Relaxed structures: TiN(001) on HfO2(−111) (baddeleyite structure)

The metal film is strained to fit the substrate, and the learned potential PET-MAD placed it. DFT then relaxed the substrate's upper half and the film's two nearest planes, with the rest of the film rigid.

The substrate's slab alone (24 Hf and 48 O atoms), relaxed in r2SCAN+rVV10:
72
Lattice="6.7021 0 0 -0.258 13.0265 0 0 0 27.8862" pbc="T T F"
O 1.703 1.589 5.5
O 4.925 8.103 5.5
O 4.651 2.442 5.941
O 1.171 8.955 5.941
O 3.186 5.781 6.031
O 6.408 12.294 6.031
Hf 6.648 1.502 6.378
O 0.093 3.618 6.38
Hf 3.168 8.015 6.378
O 3.315 10.131 6.38
Hf 4.805 4.388 6.647
Hf 1.325 10.902 6.647
O 6.168 5.974 6.684
O 2.688 12.487 6.684
Hf 3.057 1.513 6.936
Hf 1.404 5.097 6.925
Hf 6.279 8.026 6.936
Hf 4.626 11.61 6.925
O 2.854 3.661 7.435
O 6.076 10.174 7.435
O 5.052 0.548 7.64
O 1.572 7.061 7.64
O 1.117 1.445 7.983
O 4.339 7.959 7.983
O 5.04 4.091 8.615
O 1.56 10.605 8.615
O 1.119 4.788 8.985
O 4.341 11.302 8.985
O 3.332 1.727 9.221
O -0.148 8.24 9.221
Hf 3.088 3.913 9.527
Hf 6.31 10.426 9.527
O 3.292 5.942 9.63
O -0.188 12.456 9.63
Hf 4.828 0.315 9.787
Hf 1.348 6.828 9.787
Hf 1.358 0.984 9.957
Hf 4.58 7.497 9.957
O 6.114 1.894 10.106
O 2.634 8.407 10.106
Hf 6.303 3.931 10.23
Hf 2.823 10.444 10.23
O 6.098 6.084 10.524
O 2.618 12.597 10.524
O 1.585 3.031 10.762
O 4.807 9.545 10.762
O 4.363 3.739 11.138
O 0.883 10.252 11.138
O 1.595 6.378 11.766
O 4.817 12.892 11.766
O 1.143 0.753 12.1
O 4.365 7.266 12.1
O 6.553 4.163 12.325
O 3.073 10.677 12.325
Hf 1.307 2.723 12.814
Hf 6.361 6.307 12.821
Hf 4.529 9.236 12.814
Hf 2.881 12.82 12.821
O 3.243 1.847 13.067
Hf 4.604 3.433 13.105
O 6.465 8.36 13.067
Hf 1.124 9.947 13.105
O 2.615 4.203 13.366
Hf 2.768 6.32 13.368
O 5.837 10.716 13.366
Hf 5.99 12.834 13.368
O 6.228 2.035 13.71
O 2.748 8.548 13.71
O 4.759 5.381 13.813
O 1.279 11.894 13.813
O 1.012 6.234 14.253
O 4.234 12.747 14.253

The strained film alone (40 N and 40 Ti atoms), relaxed in r2SCAN+rVV10:
80
Lattice="6.7021 0 0 -0.258 13.0265 0 0 0 27.8862" pbc="T T F"
N 5.399 0.384 16.426
N 1.352 1.687 16.426
N 4.007 2.99 16.426
N -0.04 4.292 16.426
N 2.615 5.595 16.426
N 5.27 6.898 16.426
N 1.223 8.2 16.426
N 3.878 9.503 16.426
N -0.169 10.806 16.426
N 2.486 12.108 16.426
Ti 3.376 1.036 16.589
Ti 6.031 2.338 16.589
Ti 1.984 3.641 16.589
Ti 4.639 4.944 16.589
Ti 0.592 6.246 16.589
Ti 3.247 7.549 16.589
Ti 5.902 8.852 16.589
Ti 1.855 10.154 16.589
Ti 4.51 11.457 16.589
Ti 0.463 12.759 16.589
Ti 5.4 0.384 18.602
N 3.376 1.036 18.594
Ti 1.353 1.687 18.602
N 6.031 2.339 18.594
Ti 4.008 2.99 18.602
N 1.984 3.641 18.594
Ti -0.039 4.292 18.602
N 4.639 4.944 18.594
Ti 2.616 5.595 18.602
N 0.592 6.246 18.594
Ti 5.271 6.898 18.602
N 3.247 7.549 18.594
Ti 1.224 8.2 18.602
N 5.902 8.852 18.594
Ti 3.879 9.503 18.602
N 1.855 10.154 18.594
Ti -0.168 10.806 18.602
N 4.51 11.457 18.594
Ti 2.487 12.108 18.602
N 0.463 12.76 18.594
N 5.399 0.384 20.73
Ti 3.375 1.036 20.73
N 1.352 1.687 20.73
Ti 6.03 2.338 20.73
N 4.007 2.99 20.73
Ti 1.983 3.641 20.73
N -0.041 4.292 20.73
Ti 4.638 4.943 20.73
N 2.615 5.595 20.73
Ti 0.591 6.246 20.73
N 5.27 6.897 20.73
Ti 3.246 7.549 20.73
N 1.222 8.2 20.73
Ti 5.901 8.852 20.73
N 3.877 9.503 20.73
Ti 1.854 10.154 20.73
N -0.169 10.806 20.73
Ti 4.509 11.457 20.73
N 2.486 12.108 20.73
Ti 0.462 12.759 20.73
Ti 5.399 0.384 22.843
N 3.375 1.036 22.843
Ti 1.351 1.687 22.843
N 6.03 2.338 22.843
Ti 4.007 2.989 22.843
N 1.983 3.641 22.843
Ti -0.041 4.292 22.843
N 4.638 4.943 22.843
Ti 2.614 5.595 22.843
N 0.591 6.246 22.843
Ti 5.27 6.897 22.843
N 3.246 7.549 22.843
Ti 1.222 8.2 22.843
N 5.901 8.852 22.843
Ti 3.877 9.503 22.843
N 1.854 10.154 22.843
Ti -0.17 10.805 22.843
N 4.509 11.457 22.843
Ti 2.486 12.108 22.843
N 0.462 12.759 22.843
